Relaxed point defects in TlSbP2S6 (P21)

Each is one defect in a periodic cell, named by the atoms that it adds and removes. Nearby atoms may have rearranged, and its site needn't be the most stable one. Unless it was free, the lattice is the bulk crystal's, which may come from another functional.

Sb in place of one P atom (P11S36Sb7Tl6, charge +4), loosely relaxed in r2SCAN+rVV10:
60
Lattice="6.5916 7.6665 0.0475 6.3327 0 9.6407 6.8505 -7.6665 -9.5458" pbc="T T T"
Sb 9.161 -3.566 -7.866
S 6.229 -6.022 -7.19
S 9.398 -6.889 -6.523
P 7.994 -5.419 -6.459
S 9.535 0.768 -6.253
S 10.733 -2.993 -6.238
S 12.388 -0.548 -4.768
Sb 11.276 1.746 -4.674
Sb 11.174 -6.08 -4.593
S 7.746 -4.461 -4.635
Sb 8.897 -2.154 -4.62
S 3.959 -3.025 -3.056
P 5.395 -1.579 -3.092
P 12.08 -1.487 -2.952
S 15.942 0.63 -3.028
S 10.601 -2.938 -2.89
S 9.849 0.91 -2.609
S 7.112 -2.25 -2.296
S 13.789 -2.273 -2.26
S 12.344 -6.211 -2.057
S 6.022 1.524 -2.095
P 4.612 0.063 -1.785
P 17.476 0.083 -1.8
S 12.975 1.387 -1.558
P 11.387 0.086 -1.538
S 3.253 3.192 -0.255
Tl 11.946 -3.784 0.03
S 4.32 -0.607 0.029
S 16.949 -0.506 0.046
Tl 7.902 -0.103 0.045
Tl 1.238 0.09 0.005
S 8.7 3.203 -0.03
Tl 5.851 3.444 -0.018
S 8.875 -4.563 0.125
Tl 11.835 3.963 0.072
S 10.966 -0.702 0.207
Tl 14.379 0.32 0.344
S 13.846 -1.851 1.791
P 8.417 3.965 1.799
P 8.59 -3.797 1.927
S 6.872 5.269 1.88
S 7.195 -2.372 2.214
S 6.008 1.556 2.23
S 12.8 1.518 2.389
S 10.032 4.599 2.838
S 10.265 -3.179 2.979
S 9.172 0.813 3.082
P 7.706 2.25 3.07
P 14.434 2.245 3.306
Sb 8.619 -2.188 4.631
S 5.356 -0.774 4.727
S 11.97 -0.698 4.685
Sb 8.405 5.424 4.807
S 7.411 3.063 4.946
Sb 10.838 1.582 4.995
S 14.12 3.159 5.111
S 10.142 4.525 6.42
P 11.513 6.028 6.608
S 9.279 0.641 6.757
S 13.089 5.306 7.624

Sb in place of one P atom (P11S36Sb7Tl6, charge -2), loosely relaxed in r2SCAN+rVV10:
60
Lattice="6.5916 7.6665 0.0475 6.3327 0 9.6407 6.8505 -7.6665 -9.5458" pbc="T T T"
P 8.701 -4.162 -7.534
S 5.622 -5.99 -7.293
S 10.432 -3.582 -6.495
Sb 7.751 -6.09 -6.002
S 11.936 -0.771 -4.979
Sb 11.044 1.629 -4.964
Sb 8.857 -2.355 -4.858
S 7.681 -4.383 -4.198
S 4.076 -2.996 -3.116
P 5.436 -1.473 -3.081
P 11.922 -1.534 -3.024
S 10.576 -3.06 -2.923
S 16.294 0.602 -2.906
S 9.46 0.713 -2.712
S 13.705 -2.094 -2.345
S 7.125 -2.009 -2.195
S 12.636 1.512 -2.096
S 5.948 1.624 -2.112
S 12.689 -6.13 -1.924
P 4.598 0.148 -1.825
P 11.172 0.17 -1.794
P 17.897 0.094 -1.727
Tl 12.006 3.935 -0.109
Tl 11.994 -3.703 -0.007
S 17.464 -0.655 0.044
S 4.323 -0.553 -0.021
Tl 7.905 0.177 0.005
Tl 5.217 3.933 0.033
S 8.803 -4.398 0.076
S 10.986 -0.551 0.059
Tl 14.258 0.005 0.083
Tl 1.141 0.064 0.092
S 8.847 3.309 0.055
S 15.363 -4.625 0.202
P 8.521 -3.695 1.879
P 8.608 3.949 1.887
S 7.217 -2.196 2.191
S 7.208 5.377 2.272
S 13.802 -2.551 2.368
S 6.171 1.634 2.409
S 12.479 1.803 2.422
S 10.313 4.54 2.888
S 10.201 -3.201 2.989
S 3.306 0.286 2.991
S 9.295 0.822 3.105
P 7.884 2.309 3.211
P 14.204 2.379 3.215
S 15.442 0.756 3.251
Sb 8.804 5.843 4.483
Sb 8.625 -2.135 4.699
S 11.993 -0.584 4.696
Sb 4.569 1.522 4.72
S 5.863 -0.709 4.801
Sb 10.861 1.725 5.023
S 7.741 3.178 5.018
S 14.063 3.265 5.082
S 10.431 4.742 6.453
P 11.937 6.099 6.642
S 9.251 0.685 6.745
S 13.552 5.366 7.557

Sb in place of one P atom (P11S36Sb7Tl6, charge -4), loosely relaxed in r2SCAN+rVV10:
60
Lattice="6.5916 7.6665 0.0475 6.3327 0 9.6407 6.8505 -7.6665 -9.5458" pbc="T T T"
P 8.64 -4.141 -7.626
S 12.767 1.174 -6.987
S 10.466 -3.367 -6.621
Sb 14.485 0.726 -5.181
Sb 8.759 -2.275 -5.079
S 11.883 -0.884 -4.851
Sb 11.385 1.682 -4.949
S 7.724 -4.335 -4.473
S 3.994 -3.033 -3.06
P 5.405 -1.548 -3.023
S 9.758 -6.734 -2.874
P 11.838 -1.584 -2.901
S 10.471 -3.033 -2.766
S 9.525 0.828 -2.653
S 13.659 -2.135 -2.245
S 7.054 -2.151 -2.135
S 12.701 1.526 -2.089
S 5.901 1.579 -2.089
S 12.818 -6.067 -1.889
P 4.583 0.082 -1.789
P 17.956 0.238 -1.772
P 11.212 0.214 -1.747
Tl 7.955 0.092 -0.091
Tl 5.121 4.049 -0.056
S 15.409 -4.345 0.012
Tl 12.008 -3.699 0.042
S 4.305 -0.635 0.012
S 17.548 -0.532 0.013
Tl 11.942 3.838 0.021
S 8.803 -4.372 0.133
S 11.05 -0.475 0.118
Tl 14.437 0.016 0.118
S 8.772 3.296 0.093
Tl 1.208 0.291 0.179
P 8.532 -3.678 1.946
P 8.503 3.835 1.966
S 13.873 -2.289 2.223
S 7.168 -2.237 2.227
S 6.113 1.476 2.23
S 7.021 5.173 2.334
S 12.599 1.681 2.49
S 3.013 0.814 2.844
S 10.199 -3.181 3.041
S 9.36 0.66 2.967
S 10.146 4.515 2.984
P 7.836 2.042 3.139
S 15.711 0.856 3.19
P 14.318 2.333 3.251
Sb 4.534 1.818 4.478
S 5.587 -0.685 4.643
Sb 8.357 5.454 4.726
S 12.002 -0.654 4.757
Sb 8.489 -2.152 4.852
Sb 10.783 1.62 4.988
S 7.576 2.503 5.033
S 14.061 3.19 5.122
P 11.836 6.201 6.531
S 10.361 4.807 6.581
S 9.233 0.583 6.763
S 13.554 5.517 7.363

Sb in place of one P atom (P11S36Sb7Tl6, charge +1, atomic moments summing to 0.6 μB), loosely relaxed in r2SCAN+rVV10:
60
Lattice="6.5916 7.6665 0.0475 6.3327 0 9.6407 6.8505 -7.6665 -9.5458" pbc="T T T"
P 8.294 -3.998 -7.846
S 6.846 -5.507 -7.319
S 9.952 -3.889 -6.575
Sb 7.751 -6.344 -5.179
Sb 8.765 -2.205 -5.126
S 11.972 -0.496 -5.12
Sb 10.707 1.93 -4.499
S 7.559 -4.039 -3.952
S 10.658 -2.973 -3.283
P 11.979 -1.435 -3.255
P 5.375 -1.545 -3.076
S 3.917 -2.946 -3.015
S 9.419 0.68 -2.76
S 16.322 0.56 -2.699
S 13.731 -1.964 -2.478
S 7.109 -2.165 -2.247
S 12.512 1.64 -2.183
S 6.095 1.552 -2.146
S 12.807 -6.324 -2.015
P 11.211 0.13 -1.859
P 4.711 0.132 -1.761
P 17.971 -0.023 -1.59
Tl 11.859 -3.67 -0.376
S 15.183 -4.391 -0.044
S 8.747 -4.268 -0.032
S 11.03 -0.582 -0.039
Tl 14.433 0.114 0.043
Tl 11.845 3.922 0.007
S 4.49 -0.515 0.075
Tl 7.871 0.083 0.149
S 8.767 3.176 0.114
Tl 5.195 3.813 0.112
Tl 1.332 -0.015 0.159
S 17.648 -0.604 0.257
P 8.524 -3.668 1.814
P 8.546 3.81 1.955
S 13.625 -2.274 2.177
S 7.118 -2.258 2.254
S 12.598 1.681 2.408
S 7.138 5.213 2.371
S 6.118 1.467 2.508
S 10.202 -3.069 2.866
S 10.266 4.394 2.938
S 15.8 0.884 3.089
P 14.34 2.306 3.089
S 9.321 0.709 3.179
S 2.889 0.421 3.253
P 7.848 2.137 3.257
Sb 8.537 -2.049 4.536
S 11.97 -0.679 4.715
Sb 8.697 5.413 4.673
S 5.542 -0.974 4.806
Sb 4.585 1.371 4.975
S 14.311 3.139 5.01
Sb 10.961 1.678 5.12
S 7.717 2.997 5.107
S 10.317 4.528 6.713
S 9.353 0.698 6.847
P 11.831 5.898 6.753
S 13.498 5.215 7.563

Sb in place of one P atom (P11S36Sb7Tl6, charge +3, atomic moments summing to 0.7 μB), loosely relaxed in r2SCAN+rVV10:
60
Lattice="6.5916 7.6665 0.0475 6.3327 0 9.6407 6.8505 -7.6665 -9.5458" pbc="T T T"
Sb 9.162 -3.743 -7.836
S 6.254 -6.074 -7.203
S 9.421 -7.022 -6.416
P 8.012 -5.557 -6.441
S 10.787 -3.061 -6.297
Sb 8.888 -2.179 -4.829
S 12.271 -0.62 -4.829
S 7.824 -4.531 -4.644
Sb 11.247 1.709 -4.502
Sb 11.138 -6.058 -4.429
S 3.941 -3.01 -3.067
P 5.393 -1.576 -3.096
P 12.021 -1.521 -2.985
S 10.549 -2.948 -2.908
S 15.983 0.642 -2.823
S 9.63 0.729 -2.743
S 7.097 -2.265 -2.321
S 13.755 -2.23 -2.249
S 6.066 1.51 -2.087
S 12.418 -6.181 -2.018
S 12.708 1.573 -2.032
P 4.625 0.077 -1.8
P 17.589 0.066 -1.662
P 11.305 0.155 -1.693
S 3.25 3.17 -0.278
S 4.363 -0.607 0.019
Tl 1.287 0.084 0
S 8.773 3.209 -0.014
Tl 5.88 3.455 -0.044
Tl 11.899 3.921 0.035
S 8.802 -4.485 0.109
Tl 11.859 -3.705 0.067
S 11.081 -0.515 0.146
Tl 7.927 -0.145 0.054
S 17.215 -0.568 0.158
Tl 14.295 0.225 0.288
P 8.468 3.99 1.801
S 6.92 5.291 1.844
P 8.53 -3.773 1.927
S 13.863 -2.062 2.058
S 7.138 -2.343 2.245
S 6.056 1.598 2.199
S 12.651 1.635 2.505
S 10.055 4.628 2.882
S 10.222 -3.165 2.963
S 9.191 0.841 3.091
P 7.733 2.287 3.075
S 15.814 0.802 3.311
P 14.382 2.251 3.31
Sb 8.603 -2.18 4.64
S 11.974 -0.672 4.686
S 5.366 -0.719 4.759
Sb 8.403 5.476 4.829
S 7.412 3.103 4.944
Sb 10.896 1.629 4.952
S 14.154 3.179 5.137
S 10.152 4.584 6.454
P 11.552 6.066 6.63
S 9.302 0.666 6.756
S 13.142 5.298 7.596

Sb in place of one P atom (P11S36Sb7Tl6, charge -1, atomic moments summing to 0.6 μB), relaxed in r2SCAN+rVV10:
60
Lattice="6.5916 7.6665 0.0475 6.3327 0 9.6407 6.8505 -7.6665 -9.5458" pbc="T T T"
P 8.742 -3.941 -7.627
S 5.739 -6.122 -7.295
S 10.442 -3.406 -6.546
Sb 7.837 -5.842 -6.149
Sb 8.873 -2.257 -4.857
S 12.096 -0.735 -4.944
Sb 11.096 1.61 -4.79
S 7.71 -4.332 -4.216
S 4.044 -3.004 -3.092
P 5.418 -1.497 -3.077
S 10.587 -3.059 -2.972
P 11.97 -1.562 -3.025
S 16.243 0.593 -2.873
S 9.522 0.673 -2.784
S 13.715 -2.167 -2.284
S 7.118 -2.052 -2.21
S 12.643 1.514 -2.117
S 6.002 1.591 -2.139
S 12.674 -6.155 -2.019
P 4.622 0.147 -1.82
P 11.218 0.133 -1.791
P 17.875 0.078 -1.736
Tl 11.986 3.921 -0.057
Tl 11.961 -3.78 0.013
S 4.363 -0.531 -0.001
Tl 1.192 0.057 0.043
Tl 7.886 0.144 0.044
Tl 5.278 3.904 0.003
S 15.373 -4.488 0.138
S 8.786 -4.397 0.08
S 10.996 -0.558 0.052
S 17.514 -0.648 0.053
Tl 14.323 0.018 0.126
S 8.815 3.33 0.063
P 8.523 -3.711 1.895
P 8.568 3.96 1.899
S 7.196 -2.228 2.21
S 13.764 -2.426 2.331
S 7.153 5.364 2.278
S 6.119 1.626 2.423
S 12.526 1.745 2.454
S 10.259 4.541 2.932
S 10.21 -3.203 2.983
S 3.072 0.394 3.034
S 9.277 0.821 3.12
S 15.579 0.776 3.229
P 7.849 2.284 3.188
P 14.262 2.335 3.224
Sb 8.652 5.612 4.609
Sb 8.618 -2.152 4.694
S 5.686 -0.727 4.717
S 11.977 -0.63 4.69
Sb 4.481 1.531 4.82
Sb 10.92 1.693 5.029
S 7.683 3.15 5.032
S 14.111 3.22 5.091
S 10.394 4.669 6.511
P 11.865 6.081 6.596
S 9.275 0.702 6.765
S 13.527 5.396 7.46

Sb in place of one P atom (P11S36Sb7Tl6, charge -3, atomic moments summing to 0.5 μB), relaxed in r2SCAN+rVV10:
60
Lattice="6.5916 7.6665 0.0475 6.3327 0 9.6407 6.8505 -7.6665 -9.5458" pbc="T T T"
P 8.668 -4.146 -7.663
S 6.022 -6.212 -7.019
S 10.478 -3.406 -6.614
Sb 7.819 -6.62 -5.396
Sb 8.828 -2.339 -5.081
S 11.82 -0.846 -4.908
Sb 11.099 1.625 -4.862
S 7.771 -4.43 -4.285
S 4.007 -3.031 -3.083
P 5.411 -1.536 -3.061
P 11.849 -1.611 -2.968
S 10.509 -3.092 -2.83
S 16.326 0.752 -2.8
S 9.458 0.728 -2.683
S 13.669 -2.132 -2.312
S 7.08 -2.132 -2.197
S 12.634 1.489 -2.161
S 5.922 1.566 -2.094
S 12.789 -6.122 -1.947
P 4.582 0.088 -1.811
P 11.175 0.149 -1.783
P 17.954 0.163 -1.73
S 15.426 -4.298 -0.011
Tl 12.011 -3.718 0.01
S 4.296 -0.639 -0.013
Tl 7.905 0.114 -0.014
Tl 11.953 3.856 -0.047
Tl 5.244 4.008 0.03
S 8.804 -4.405 0.102
S 17.575 -0.578 0.067
S 11.022 -0.508 0.089
Tl 14.401 -0.023 0.068
S 8.797 3.307 0.134
Tl 1.207 0.33 0.195
P 8.51 -3.703 1.909
P 8.534 3.911 1.991
S 7.163 -2.245 2.198
S 13.863 -2.349 2.279
S 6.103 1.546 2.314
S 7.149 5.334 2.349
S 12.53 1.697 2.434
S 3.042 0.761 2.858
S 10.174 -3.22 3.021
S 10.239 4.456 3.011
S 9.283 0.721 3.052
S 15.594 0.793 3.177
P 7.814 2.165 3.204
P 14.243 2.328 3.212
Sb 4.547 1.691 4.61
S 5.611 -0.728 4.683
S 11.985 -0.653 4.717
Sb 8.525 -2.177 4.809
Sb 8.738 5.611 4.797
Sb 10.814 1.64 4.99
S 7.568 2.791 5.059
S 14.045 3.176 5.093
S 10.42 4.705 6.602
P 11.886 6.141 6.582
S 9.239 0.61 6.745
S 13.593 5.463 7.404

Sb in place of one S atom (P12S35Sb7Tl6, charge +1), loosely relaxed in r2SCAN+rVV10:
60
Lattice="6.5916 7.6665 0.0475 6.3327 0 9.6407 6.8505 -7.6665 -9.5458" pbc="T T T"
P 8.774 -3.844 -7.556
S 6.273 -6.097 -7.096
S 10.562 -3.333 -6.638
P 8.043 -5.56 -6.325
Sb 9.226 -2.212 -4.783
S 12.314 -0.633 -4.812
Sb 11.149 1.624 -4.557
Sb 7.931 -4.668 -3.824
S 3.873 -3.011 -3.085
P 5.296 -1.568 -3.136
S 10.854 -3.096 -2.987
S 16.143 0.738 -3.036
P 12.164 -1.52 -2.931
S 9.574 0.582 -2.763
S 7.023 -2.263 -2.372
S 12.663 -6.086 -2.224
S 13.907 -2.11 -2.194
S 6.062 1.495 -2.196
P 4.628 0.114 -1.818
P 17.83 0.225 -1.836
S 12.578 1.513 -1.825
P 11.218 0.036 -1.649
Tl 5.275 3.945 -0.141
S 8.785 -4.442 0.048
S 4.365 -0.546 0.007
S 17.51 -0.416 -0.015
Tl 1.181 0.093 0.001
S 8.708 3.285 0.006
Tl 12.011 -3.835 0.109
S 10.897 -0.738 0.129
Tl 7.827 0.041 0.103
Tl 11.844 3.926 0.055
S 15.291 -4.394 0.207
Tl 14.352 -0.062 0.304
P 8.474 3.948 1.834
P 8.525 -3.755 1.863
S 7.123 -2.335 2.211
S 7.067 5.353 2.205
S 6.056 1.598 2.338
S 12.633 1.624 2.48
S 13.75 -2.438 2.589
S 10.189 -3.154 2.928
S 10.157 4.534 2.879
S 2.668 0.679 3.012
S 9.225 0.83 3.115
P 7.789 2.267 3.132
S 15.822 0.815 3.239
P 14.361 2.27 3.228
S 5.398 -0.758 4.536
Sb 8.531 -2.149 4.616
Sb 8.523 5.504 4.597
S 11.882 -0.679 4.656
Sb 4.541 1.615 4.656
Sb 10.962 1.676 5.042
S 7.554 3.141 4.988
S 14.182 3.159 5.083
S 10.273 4.684 6.518
P 11.695 6.136 6.485
S 9.298 0.732 6.78
S 13.394 5.519 7.312

Sb in place of one S atom (P12S35Sb7Tl6, charge +3), loosely relaxed in r2SCAN+rVV10:
60
Lattice="6.5916 7.6665 0.0475 6.3327 0 9.6407 6.8505 -7.6665 -9.5458" pbc="T T T"
P 8.955 -3.721 -7.699
S 6.328 -6.029 -7.214
P 8.076 -5.44 -6.52
S 10.536 -3.201 -6.463
Sb 8.806 -2.184 -4.839
S 12.188 -0.726 -4.845
S 8.058 -4.671 -4.564
Sb 10.774 -5.937 -4.524
Sb 11.247 1.677 -4.483
P 5.357 -1.605 -3.074
S 3.902 -3.021 -3.021
P 11.966 -1.578 -2.963
S 10.517 -2.999 -2.867
S 9.616 0.712 -2.764
S 15.961 0.457 -2.74
S 7.067 -2.301 -2.324
S 13.713 -2.267 -2.234
S 6.261 1.392 -2.201
S 12.696 1.547 -2.11
P 4.712 0.114 -1.806
P 17.641 -0.088 -1.714
P 11.293 0.146 -1.711
S 12.307 -6.265 -1.537
Tl 5.851 3.177 -0.102
S 17.224 -1.193 0.013
Tl 1.351 -0.119 -0.029
S 8.624 3.342 0.015
Tl 11.928 3.888 0.006
S 8.713 -4.36 0.102
S 4.502 -0.482 0.054
S 11.059 -0.455 0.145
Tl 7.92 -0.229 0.109
Tl 11.792 -3.6 0.155
Tl 14.222 0.187 0.333
P 8.473 -3.737 1.946
P 8.449 3.98 1.891
S 6.973 5.351 2.202
S 7.062 -2.337 2.338
S 6.076 1.561 2.271
S 13.819 -2.36 2.383
S 12.611 1.66 2.571
S 10.082 4.631 2.906
S 10.174 -3.135 2.96
S 2.652 0.711 3.071
S 9.22 0.85 3.138
P 7.742 2.266 3.144
S 15.815 0.801 3.254
P 14.39 2.26 3.315
Sb 8.214 5.525 4.554
Sb 8.567 -2.165 4.677
S 11.9 -0.752 4.678
S 5.46 -0.489 4.722
Sb 11.036 1.63 4.902
S 7.428 3.124 4.997
S 14.205 3.155 5.164
S 10.441 4.612 6.273
P 11.828 6.157 6.505
S 9.38 0.851 6.89
S 13.443 5.463 7.415
Sb 9.53 4.25 8.685

Sb in place of one S atom (P12S35Sb7Tl6, charge +5), loosely relaxed in r2SCAN+rVV10:
60
Lattice="6.5916 7.6665 0.0475 6.3327 0 9.6407 6.8505 -7.6665 -9.5458" pbc="T T T"
P 9.116 -4.045 -7.693
S 6.389 -6.145 -7.136
S 10.275 -2.787 -6.784
S 9.551 -6.858 -6.387
P 8.055 -5.454 -6.354
S 12.227 -0.659 -4.776
S 7.718 -4.497 -4.551
Sb 8.711 -2.122 -4.246
Sb 11.363 1.705 -4.241
S 3.974 -3.117 -3.073
P 5.353 -1.636 -3.114
S 10.607 -3.07 -2.895
P 12.047 -1.579 -2.941
S 16.219 0.698 -2.754
S 9.58 0.665 -2.649
S 7.117 -2.271 -2.251
S 6.056 1.453 -2.193
S 12.786 -6.185 -2.135
S 13.723 -2.272 -2.146
S 12.602 1.562 -1.989
P 4.665 0.041 -1.765
P 17.95 0.113 -1.784
P 11.256 0.043 -1.632
Tl 14.921 0.157 -0.537
Tl 5.446 3.962 -0.131
S 8.748 -4.476 -0.032
Tl 11.696 4.037 0.022
S 15.278 -4.395 0.077
Tl 11.878 -4.179 0.073
S 4.452 -0.554 0.086
S 17.604 -0.505 0.081
Tl 1.255 -0.129 0.084
S 8.701 3.285 0.077
S 10.994 -0.647 0.225
Tl 7.74 0.115 0.24
P 8.543 -3.821 1.813
Sb 13.345 -0.548 1.751
P 8.493 3.929 1.923
S 7.121 -2.435 2.226
S 12.515 1.71 2.292
S 7.104 5.342 2.336
S 5.982 1.73 2.489
S 10.195 -3.261 2.897
S 10.2 4.5 2.938
S 15.491 0.515 3.005
P 14.368 2.194 3.143
S 9.153 0.748 3.188
P 7.813 2.26 3.242
Sb 8.481 -2.242 4.576
S 5.373 -0.75 4.567
S 11.916 -0.717 4.694
Sb 8.603 5.49 4.655
Sb 4.658 1.669 4.761
S 14.197 2.985 5.012
S 7.658 3.114 5.113
Sb 10.857 1.677 5.236
P 11.779 6.062 6.513
S 10.319 4.64 6.579
S 9.289 0.599 6.86
S 13.515 5.396 7.23

Sb in place of one S atom (P12S35Sb7Tl6, charge -1), loosely relaxed in r2SCAN+rVV10:
60
Lattice="6.5916 7.6665 0.0475 6.3327 0 9.6407 6.8505 -7.6665 -9.5458" pbc="T T T"
P 8.797 -3.825 -7.767
S 6.242 -6.092 -7.315
S 10.507 -3.265 -6.721
P 8 -5.529 -6.554
Sb 8.984 -2.065 -5.041
S 12.359 -0.541 -4.86
Sb 10.64 -5.887 -4.485
Sb 11.294 1.752 -4.46
Sb 7.912 -4.6 -4.234
S 3.959 -2.983 -3.072
S 10.644 -2.93 -3.125
P 5.403 -1.546 -3.062
P 12.077 -1.48 -3.022
S 9.575 0.69 -2.808
S 16.067 0.373 -2.668
S 7.087 -2.153 -2.196
S 13.742 -2.195 -2.203
S 6.076 1.527 -2.162
S 12.511 -6.201 -2.01
S 12.587 1.571 -1.984
P 4.653 0.132 -1.815
P 17.841 -0.069 -1.684
P 11.211 0.102 -1.708
S 15.385 -4.443 0.029
Tl 11.933 -3.809 0.005
S 4.382 -0.509 0.02
Tl 1.157 0.003 0.012
Tl 5.395 3.808 0.02
Tl 11.882 3.98 0.04
S 8.753 -4.296 0.065
S 17.549 -0.771 0.139
S 10.941 -0.615 0.093
S 8.79 3.256 0.101
Tl 7.786 0.094 0.162
Tl 14.465 0.101 0.244
P 8.51 -3.65 1.902
P 8.527 3.898 1.941
S 13.776 -2.358 2.233
S 7.073 -2.27 2.28
S 7.137 5.313 2.286
S 6.077 1.564 2.424
S 12.674 1.637 2.467
S 10.157 -3.022 2.957
S 2.632 0.693 2.991
S 10.228 4.453 2.976
S 9.25 0.781 3.165
S 15.908 0.95 3.16
P 7.774 2.216 3.196
P 14.404 2.311 3.211
Sb 8.425 -2.098 4.692
S 5.356 -0.785 4.685
S 12.031 -0.687 4.709
Sb 8.652 5.375 4.78
Sb 11.005 1.646 5.01
S 7.555 3.077 5.068
S 14.171 3.168 5.079
P 11.773 6.005 6.531
S 10.344 4.512 6.609
S 9.326 0.715 6.761
S 13.486 5.367 7.357

Sb in place of one S atom (P12S35Sb7Tl6, charge -3), loosely relaxed in r2SCAN+rVV10:
60
Lattice="6.5916 7.6665 0.0475 6.3327 0 9.6407 6.8505 -7.6665 -9.5458" pbc="T T T"
P 8.766 -3.811 -7.753
S 6.274 -6.036 -7.403
S 10.481 -3.174 -6.759
P 7.975 -5.503 -6.508
Sb 8.997 -2.051 -4.976
S 12.398 -0.314 -4.837
Sb 10.728 -5.775 -4.661
Sb 11.503 2.368 -4.301
Sb 7.954 -4.593 -4.102
S 10.776 -2.892 -3.249
P 12.105 -1.324 -3.104
S 3.943 -3.045 -3.042
P 5.389 -1.611 -3.016
S 16.217 0.426 -2.806
S 9.296 0.465 -2.574
S 13.764 -2.075 -2.241
S 7.048 -2.234 -2.132
S 6.036 1.489 -2.09
S 12.682 -6.265 -1.981
S 12.342 1.702 -1.964
P 17.933 -0.063 -1.764
P 4.621 0.082 -1.785
P 11.044 0.098 -1.733
Tl 11.936 -3.791 -0.051
S 15.384 -4.456 0.046
S 8.749 -4.328 0.007
S 17.53 -0.774 0.045
Tl 5.351 3.817 0.048
S 4.351 -0.55 0.053
S 11.088 -0.639 0.106
Tl 1.15 -0.012 0.064
Tl 7.933 0.056 0.094
Tl 11.847 3.975 0.123
Tl 14.431 0.126 0.211
S 8.803 3.269 0.152
P 8.555 -3.749 1.877
P 8.531 3.923 1.988
S 13.734 -2.358 2.196
S 7.13 -2.304 2.205
S 7.104 5.307 2.333
S 6.13 1.535 2.386
S 12.563 1.635 2.458
S 10.178 -3.121 2.92
S 2.662 0.742 2.993
S 15.811 0.862 3.016
S 10.201 4.513 3.026
P 14.376 2.205 3.143
S 9.247 0.776 3.195
P 7.782 2.218 3.21
Sb 8.145 -2.131 4.588
S 5.634 -1.017 4.676
S 12.031 -0.731 4.755
Sb 8.527 5.435 4.847
Sb 11.021 1.605 5.02
S 14.107 3.092 5.019
S 7.542 3.078 5.088
S 10.331 4.527 6.604
P 11.859 5.918 6.558
S 9.306 0.66 6.773
S 13.507 5.224 7.452

Sb in place of one S atom (P12S35Sb7Tl6, charge +2, atomic moments summing to 0.6 μB), loosely relaxed in r2SCAN+rVV10:
60
Lattice="6.5916 7.6665 0.0475 6.3327 0 9.6407 6.8505 -7.6665 -9.5458" pbc="T T T"
P 8.884 -3.67 -7.72
S 6.346 -6.049 -7.245
P 8.074 -5.421 -6.527
S 10.493 -3.156 -6.531
S 12.131 -0.701 -4.899
Sb 8.774 -2.184 -4.843
Sb 10.941 -6 -4.61
S 8.008 -4.654 -4.59
Sb 11.219 1.685 -4.525
P 5.38 -1.61 -3.092
S 3.933 -3.04 -3.034
P 11.912 -1.551 -3.023
S 10.496 -3.004 -2.924
S 16.018 0.483 -2.784
S 9.573 0.756 -2.796
S 7.111 -2.273 -2.353
S 13.654 -2.213 -2.254
S 6.202 1.426 -2.262
S 12.667 1.541 -2.138
P 4.721 0.105 -1.83
P 11.243 0.156 -1.756
P 17.644 -0.1 -1.701
S 12.346 -6.3 -1.523
Sb 16.137 -3.392 -0.796
S 17.212 -1.2 0.021
S 4.529 -0.485 0.035
Tl 1.366 -0.193 0.001
Tl 5.811 3.361 -0.021
Tl 11.967 3.932 0.003
S 8.734 -4.363 0.088
Tl 11.791 -3.593 0.101
S 11.002 -0.466 0.095
Tl 7.863 -0.076 0.132
S 8.828 3.252 0.115
Tl 14.192 0.178 0.303
P 8.482 -3.724 1.926
P 8.533 3.904 1.949
S 7.059 5.289 2.244
S 7.094 -2.302 2.311
S 13.74 -2.338 2.391
S 6.053 1.555 2.469
S 12.596 1.679 2.543
S 10.186 -3.139 2.944
S 2.67 0.743 3.036
S 10.141 4.583 3.006
S 9.224 0.789 3.179
S 15.79 0.814 3.221
P 7.773 2.226 3.236
P 14.37 2.277 3.278
Sb 8.313 5.502 4.618
Sb 8.593 -2.162 4.673
S 11.897 -0.761 4.66
S 5.517 -0.53 4.755
Sb 11.03 1.619 4.963
S 7.511 3.115 5.086
S 14.191 3.167 5.13
S 10.402 4.604 6.319
P 11.813 6.105 6.548
S 9.362 0.762 6.853
S 13.442 5.405 7.429

Sb in place of one S atom (P12S35Sb7Tl6, charge +4, atomic moments summing to 0.5 μB), relaxed in r2SCAN+rVV10:
60
Lattice="6.5916 7.6665 0.0475 6.3327 0 9.6407 6.8505 -7.6665 -9.5458" pbc="T T T"
P 9.097 -4.03 -7.652
S 6.313 -6.065 -7.105
S 10.323 -2.854 -6.735
S 9.491 -6.819 -6.368
P 8.02 -5.419 -6.307
S 12.226 -0.76 -4.874
Sb 11.457 -5.994 -4.585
Sb 11.162 1.552 -4.644
S 7.679 -4.462 -4.523
Sb 8.695 -2.094 -4.253
S 4.001 -3.112 -3.071
P 5.364 -1.622 -3.074
P 12.046 -1.603 -2.991
S 10.584 -3.075 -2.9
S 9.533 0.555 -2.769
S 16.296 0.715 -2.822
S 12.811 -6.172 -2.18
S 7.137 -2.255 -2.223
S 13.721 -2.259 -2.189
S 6.032 1.474 -2.133
S 12.601 1.544 -2.09
P 11.274 0.097 -1.794
P 17.972 0.099 -1.789
P 4.66 0.04 -1.743
Tl 14.905 0.295 -0.283
Tl 5.418 3.921 -0.075
S 8.775 -4.342 0.004
Tl 11.898 -4.127 0.031
Tl 11.798 3.941 0.011
S 15.246 -4.326 0.107
S 4.428 -0.61 0.093
S 10.818 -0.602 0.11
S 17.719 -0.505 0.076
Tl 1.274 -0.091 0.142
S 8.748 3.26 0.053
Tl 7.65 0.136 0.274
Sb 12.757 -0.749 1.662
P 8.55 -3.747 1.864
P 8.538 3.9 1.898
S 7.104 -2.406 2.288
S 7.134 5.308 2.296
S 12.581 1.657 2.392
S 6.046 1.676 2.474
S 10.213 -3.212 2.942
S 10.239 4.498 2.912
S 15.762 0.643 3.093
S 9.222 0.731 3.186
P 7.837 2.232 3.205
P 14.456 2.194 3.167
S 5.412 -0.716 4.582
Sb 8.635 5.47 4.636
Sb 8.493 -2.239 4.685
S 11.977 -0.697 4.753
S 14.21 2.985 5.04
S 7.722 3.096 5.082
Sb 10.846 1.666 5.205
P 11.805 6.059 6.499
S 10.337 4.645 6.571
S 9.292 0.569 6.851
S 13.53 5.383 7.25
